Relaxed surfaces of Ti6BAs2 (P-62m)

Miller indices refer to the conventional cell with roughly a = 6.7 Å, c = 3.4 Å. A slab's termination, or an adsorbate's site, needn't be the most stable one. Unless it was free, the lattice is the bulk crystal's, which may come from another functional.

A (11-20) slab with N added as an adsorbate (12 As, 6 B, 1 N and 36 Ti atoms), relaxed in r2SCAN with the first 28 atoms held:
55
Lattice="6.8593 0 0 0 11.5908 0 0 0 23.7478" pbc="T T F"
Ti 1.715 1.387 6.169
Ti 5.144 1.387 6.169
Ti 1.715 10.204 6.169
Ti 5.144 10.204 6.169
B 0 0 6.92
B 3.43 0 6.92
As 1.715 3.848 6.875
As 5.144 3.848 6.875
As 1.715 7.743 6.875
As 5.144 7.743 6.875
Ti 0 5.795 7.631
Ti 3.43 5.795 7.631
Ti 0 2.287 8.21
Ti 3.43 2.287 8.21
Ti 0 9.304 8.21
Ti 3.43 9.304 8.21
Ti 1.715 0 8.461
Ti 5.144 0 8.461
Ti 1.715 4.435 9.446
Ti 5.144 4.435 9.446
Ti 1.715 7.156 9.446
Ti 5.144 7.156 9.446
As 1.715 1.932 10.231
As 5.144 1.932 10.231
B 0 5.795 10.231
B 3.43 5.795 10.231
As 1.715 9.659 10.231
As 5.144 9.659 10.231
Ti 0 0.001 10.927
Ti 3.43 0.001 10.932
Ti 0 3.485 11.549
Ti 3.43 3.485 11.548
Ti 0 8.11 11.577
Ti 3.43 8.111 11.554
Ti 1.72 5.794 11.825
Ti 5.139 5.794 11.825
Ti 1.731 1.369 12.8
Ti 5.129 1.369 12.8
Ti 1.722 10.224 12.798
Ti 5.137 10.224 12.798
B 0 0.014 13.47
B 3.43 0.013 13.7
As 1.724 3.864 13.653
As 5.135 3.864 13.653
As 1.726 7.702 13.68
As 5.134 7.702 13.68
Ti 0 5.776 14
Ti 3.43 5.79 14.018
Ti 0 2.248 14.726
Ti 3.43 2.197 14.749
Ti 0 9.352 14.735
Ti 3.43 9.425 14.704
Ti 1.595 11.566 15.284
Ti 5.264 11.566 15.284
N 0 10.777 16.022

A (10-10) slab with H added as an adsorbate (8 As, 4 B, 1 H and 24 Ti atoms), relaxed in r2SCAN with the first 18 atoms held:
37
Lattice="-6.8593 0 0 -3.4297 -6.692 0 0 0 25.0964" pbc="T T F"
Ti -6.859 -1.418 6.351
Ti -3.43 -1.418 6.351
As -8.574 -3.367 6.483
As -5.144 -3.367 6.483
Ti -8.574 -5.901 6.974
Ti -5.144 -5.901 6.974
B -6.859 -6.634 8.322
B -3.43 -6.634 8.322
Ti -6.859 -4.033 8.403
Ti -3.43 -4.033 8.403
Ti -5.144 -1.541 8.423
Ti -1.715 -1.541 8.423
Ti -8.574 -5.901 9.744
Ti -5.144 -5.901 9.744
As -5.144 -3.34 10.344
As -1.715 -3.34 10.344
Ti -6.859 -1.323 10.704
Ti -3.43 -1.323 10.704
Ti -6.857 -4.672 11.887
Ti -3.432 -4.672 11.887
As -5.144 -0.002 12.247
As -5.144 -6.68 12.258
Ti -5.144 -2.558 12.862
Ti -1.715 -2.551 12.855
Ti -8.574 -4.899 14.148
Ti -5.144 -4.879 14.195
Ti -6.871 -0.671 14.192
Ti -3.418 -0.671 14.192
B -6.866 -3.29 14.289
B -3.423 -3.29 14.289
Ti -1.715 -2.56 15.638
Ti -5.144 -2.548 15.625
As -5.144 -6.678 16.126
As -5.144 -0.022 16.1
Ti -6.924 -4.731 16.293
Ti -3.365 -4.731 16.293
H -8.574 -3.842 17.094

A (10-10) slab with H added as an adsorbate (8 As, 4 B, 1 H and 24 Ti atoms), relaxed in r2SCAN with the first 18 atoms held:
37
Lattice="-6.8593 0 0 -3.4297 -6.692 0 0 0 25.0964" pbc="T T F"
Ti -6.859 -1.418 6.351
Ti -3.43 -1.418 6.351
As -8.574 -3.367 6.483
As -5.144 -3.367 6.483
Ti -8.574 -5.901 6.974
Ti -5.144 -5.901 6.974
B -6.859 -6.634 8.322
B -3.43 -6.634 8.322
Ti -6.859 -4.033 8.403
Ti -3.43 -4.033 8.403
Ti -5.144 -1.541 8.423
Ti -1.715 -1.541 8.423
Ti -8.574 -5.901 9.744
Ti -5.144 -5.901 9.744
As -5.144 -3.34 10.344
As -1.715 -3.34 10.344
Ti -6.859 -1.323 10.704
Ti -3.43 -1.323 10.704
Ti -6.859 -4.676 11.884
Ti -3.43 -4.661 11.901
As -8.581 -6.684 12.253
As -5.137 -6.684 12.253
Ti -5.174 -2.553 12.853
Ti -1.686 -2.553 12.853
Ti -8.561 -4.888 14.176
Ti -5.158 -4.888 14.176
B -3.43 -3.325 14.168
Ti -6.859 -0.691 14.213
Ti -3.43 -0.682 14.163
B -6.859 -3.235 14.344
Ti -5.028 -2.586 15.634
Ti -1.831 -2.586 15.634
As -5.138 -0.039 16.111
As -1.721 -0.039 16.111
Ti -6.859 -4.79 16.234
Ti -3.43 -4.805 16.238
H -3.43 -3.012 16.854

A (10-10) slab with N added as an adsorbate (8 As, 4 B, 1 N and 24 Ti atoms), relaxed in r2SCAN with the first 18 atoms held:
37
Lattice="-6.8593 0 0 -3.4297 -6.692 0 0 0 25.0964" pbc="T T F"
Ti -6.859 -1.418 6.351
Ti -3.43 -1.418 6.351
As -8.574 -3.367 6.483
As -5.144 -3.367 6.483
Ti -8.574 -5.901 6.974
Ti -5.144 -5.901 6.974
B -6.859 -6.634 8.322
B -3.43 -6.634 8.322
Ti -6.859 -4.033 8.403
Ti -3.43 -4.033 8.403
Ti -5.144 -1.541 8.423
Ti -1.715 -1.541 8.423
Ti -8.574 -5.901 9.744
Ti -5.144 -5.901 9.744
As -5.144 -3.34 10.344
As -1.715 -3.34 10.344
Ti -6.859 -1.323 10.704
Ti -3.43 -1.323 10.704
Ti -6.859 -4.667 11.887
Ti -3.43 -4.681 11.881
As -8.566 -6.686 12.251
As -5.152 -6.686 12.251
Ti -5.103 -2.556 12.86
Ti -1.756 -2.556 12.86
B -6.859 -3.37 14.075
Ti -6.859 -0.668 14.146
Ti -8.581 -4.898 14.174
Ti -5.137 -4.898 14.174
Ti -3.43 -0.693 14.208
B -3.43 -3.256 14.348
Ti -5.325 -2.578 15.716
Ti -1.535 -2.578 15.716
As -5.178 -0.05 16.097
As -1.681 -0.05 16.097
Ti -3.43 -4.812 16.234
Ti -6.859 -4.872 16.314
N -6.859 -3.09 16.804

A (10-10) slab with N added as an adsorbate (8 As, 4 B, 1 N and 24 Ti atoms), relaxed in r2SCAN with the first 18 atoms held:
37
Lattice="-6.8593 0 0 -3.4297 -6.692 0 0 0 25.0964" pbc="T T F"
Ti -6.859 -1.418 6.351
Ti -3.43 -1.418 6.351
As -8.574 -3.367 6.483
As -5.144 -3.367 6.483
Ti -8.574 -5.901 6.974
Ti -5.144 -5.901 6.974
B -6.859 -6.634 8.322
B -3.43 -6.634 8.322
Ti -6.859 -4.033 8.403
Ti -3.43 -4.033 8.403
Ti -5.144 -1.541 8.423
Ti -1.715 -1.541 8.423
Ti -8.574 -5.901 9.744
Ti -5.144 -5.901 9.744
As -5.144 -3.34 10.344
As -1.715 -3.34 10.344
Ti -6.859 -1.323 10.704
Ti -3.43 -1.323 10.704
Ti -6.859 -4.665 11.897
Ti -3.43 -4.665 11.897
As -5.144 -0.006 12.235
As -5.144 -6.666 12.265
Ti -1.715 -2.549 12.845
Ti -5.144 -2.557 12.867
Ti -8.574 -4.918 14.119
Ti -6.872 -0.662 14.168
Ti -3.417 -0.662 14.169
Ti -5.144 -4.867 14.253
B -6.882 -3.266 14.3
B -3.406 -3.266 14.301
Ti -5.144 -2.545 15.574
Ti -1.714 -2.481 15.692
As -5.144 -6.669 16.128
As -5.144 -0.066 16.078
Ti -7.059 -4.759 16.4
Ti -3.229 -4.759 16.4
N -8.574 -3.766 17.093

A (11-21) slab (10 As, 5 B and 30 Ti atoms), relaxed in r2SCAN with the first 15 atoms held:
45
Lattice="7.5196 0 0 -1.4134 7.3856 0 0 0 25.5508" pbc="T T F"
Ti 5.724 3.313 10.769
Ti 2.178 6.245 10.769
As 3.76 1.516 11.016
As 0.782 3.978 11.016
Ti 4.625 5.594 12.14
B 0 0 12.213
Ti 2.746 3.322 12.707
Ti 2.18 0.502 12.849
Ti 0.083 2.235 12.849
Ti 5.156 0.751 13.164
Ti -0.231 5.205 13.164
As 5.324 3.408 13.411
As 2.346 5.87 13.411
Ti 0.083 0.101 14.535
B 1.564 1.892 14.608
Ti 1.655 2.002 7.44
B 2.998 3.627 7.63
Ti 5.172 4.169 8.032
Ti 3.122 5.863 8.032
Ti 5.699 6.893 8.071
As 6.73 2.095 8.374
As 0.792 7.004 8.374
Ti 4.168 1.481 8.494
Ti 0.672 4.372 8.494
Ti 3.089 3.736 9.829
B 4.562 5.518 9.814
Ti 1.187 1.436 10.256
Ti 6.049 0.377 10.432
Ti -0.767 6.012 10.432
Ti 4.296 5.196 15.107
Ti 3.738 2.37 15.243
Ti 1.625 4.117 15.243
Ti 6.703 2.648 15.585
Ti 1.341 7.082 15.585
As 5.338 0.35 15.794
As -0.66 5.309 15.794
Ti 1.613 1.951 16.964
B 3.105 3.755 17.022
Ti 5.892 7.127 17.421
Ti 5.282 4.249 17.592
Ti 3.181 5.987 17.592
Ti 4.378 1.57 17.797
Ti 0.719 4.595 17.797
As 6.881 2.337 18.294
As 1.002 7.198 18.294

A (11-20) slab (8 As, 4 B and 24 Ti atoms), relaxed in r2SCAN with the first 13 atoms held:
36
Lattice="3.4297 0 0 0 11.5908 0 0 0 27.0938" pbc="T T F"
As 1.715 1.932 11.481
B 0 5.795 11.481
As 1.715 9.659 11.481
Ti 0 0 12.171
Ti 0 3.495 12.809
Ti 0 8.096 12.809
Ti 1.715 5.795 13.052
Ti 1.715 1.36 14.042
Ti 1.715 10.231 14.042
B 0 0 14.827
As 1.715 3.864 14.827
As 1.715 7.727 14.827
Ti 0 5.795 15.517
Ti 1.715 1.389 7.418
Ti 1.715 10.202 7.418
As 1.715 3.845 8.117
As 1.715 7.746 8.117
B 0 0 8.164
Ti 0 5.795 8.872
Ti 0 2.281 9.457
Ti 0 9.309 9.457
Ti 1.715 0 9.707
Ti 1.715 4.447 10.682
Ti 1.715 7.143 10.682
Ti 0 2.308 16.159
Ti 0 9.283 16.159
Ti 1.715 0 16.424
Ti 1.715 4.437 17.383
Ti 1.715 7.153 17.383
B 0 5.795 18.241
As 1.715 1.933 18.271
As 1.715 9.658 18.271
Ti 0 0 18.611
Ti 0 3.621 19.34
Ti 0 7.97 19.34
Ti 1.715 5.795 19.795

A (10-10) slab (6 As, 3 B and 18 Ti atoms), relaxed in r2SCAN:
27
Lattice="3.4297 0 0 0 6.692 0 0 0 30.8918" pbc="T T F"
Ti 0 5.269 7.6
As 1.715 3.32 7.733
Ti 1.715 0.785 8.224
B 0 0.05 9.571
Ti 0 2.653 9.653
Ti 1.715 5.145 9.674
Ti 1.715 0.786 10.995
As 1.715 3.345 11.59
Ti 0 5.368 11.955
Ti 0 2.025 13.145
As 1.715 0.012 13.511
Ti 1.715 4.142 14.087
Ti 1.715 1.786 15.446
B 0 3.357 15.446
Ti 0 6.013 15.446
Ti 1.715 4.142 16.805
As 1.715 0.012 17.381
Ti 0 2.025 17.747
Ti 0 5.368 18.937
As 1.715 3.345 19.302
Ti 1.715 0.786 19.897
Ti 0 2.653 21.239
Ti 1.715 5.145 21.218
B 0 0.05 21.321
Ti 1.715 0.785 22.668
As 1.715 3.32 23.159
Ti 0 5.269 23.292

A (20-21) slab (10 As, 5 B and 30 Ti atoms), relaxed in r2SCAN with the first 16 atoms held:
45
Lattice="6.692 0 0 3.346 8.9798 0 0 0 25.1167" pbc="T T F"
Ti 5.907 0.432 10.602
Ti 4.036 2.62 10.67
B 6.692 2.62 10.67
Ti 5.907 4.808 10.738
As 3.346 0.063 11.039
Ti 8.02 6.724 11.126
Ti 1.571 3.93 11.777
Ti 1.328 1.135 12.427
As 3.346 7.796 12.515
Ti 5.907 3.052 12.816
Ti 4.036 5.24 12.884
B 6.692 5.24 12.884
Ti 5.907 7.427 12.951
Ti 4.674 0.364 13.34
As 3.346 2.683 13.253
Ti 8.263 6.549 13.99
Ti 4.894 7.951 7.494
As 3.388 2.499 8.008
Ti 4.636 4.884 8.16
Ti 2.639 6.808 8.376
Ti 5.937 2.215 8.514
As 6.736 6.364 8.582
B 9.942 8.942 8.55
Ti 7.429 8.961 8.622
Ti 8.064 4.063 8.984
Ti 1.587 1.315 9.481
Ti 4.718 7.49 10.187
As 3.336 5.188 10.316
As 6.645 1.433 14.735
Ti 8.013 3.749 14.687
Ti 2.526 1.013 15.065
Ti 5.919 5.657 15.051
Ti 4.022 7.84 15.108
B 6.71 7.847 15.105
As 3.335 5.273 15.457
Ti 4.677 2.971 15.591
Ti 4.902 0.171 16.291
Ti 8.087 6.396 16.768
Ti 0.771 1.502 17.145
B 3.198 1.482 17.107
As 6.735 4.111 17.146
Ti 5.909 8.266 17.241
Ti 2.619 3.581 17.341
Ti 4.669 5.686 17.56
As 3.364 7.964 17.762

A (21-30) slab (10 As, 5 B and 30 Ti atoms), relaxed in r2SCAN with the first 18 atoms held:
45
Lattice="3.4297 0 0 0 17.7052 0 0 0 26.229" pbc="T T F"
As 1.715 2.529 11.299
Ti 0 8.833 11.438
Ti 1.715 13.834 11.731
As 1.715 16.441 12.029
Ti 1.715 6.62 12.111
Ti 1.715 11.163 12.245
Ti 0 0.763 12.341
Ti 0 4.315 12.308
B 0 12.647 12.759
As 1.715 8.853 13.489
Ti 0 15.157 13.629
Ti 1.715 2.452 13.921
As 1.715 5.059 14.219
Ti 1.715 12.943 14.301
Ti 1.715 17.486 14.435
Ti 0 7.086 14.531
Ti 0 10.639 14.498
B 0 1.265 14.95
Ti 1.715 1.175 7.418
As 1.715 3.714 7.652
Ti 1.715 16.178 7.941
Ti 0 5.629 8.18
B 0 17.672 8.419
As 1.715 13.915 9.102
Ti 0 2.452 9.251
Ti 1.715 7.548 9.465
As 1.715 10.12 9.843
Ti 1.715 0.282 9.929
Ti 1.715 4.855 10.081
Ti 0 15.698 10.118
Ti 0 12.15 10.203
B 0 6.409 10.511
Ti 0 3.772 15.815
As 1.715 15.177 15.755
Ti 1.715 8.789 16.106
Ti 1.715 1.561 16.527
As 1.715 11.404 16.497
Ti 0 13.353 16.463
Ti 0 17.006 16.495
Ti 1.715 6.141 16.603
B 0 7.618 17.208
As 1.715 3.796 17.852
Ti 0 9.966 17.877
Ti 0 5.636 18.613
Ti 1.715 7.886 18.732
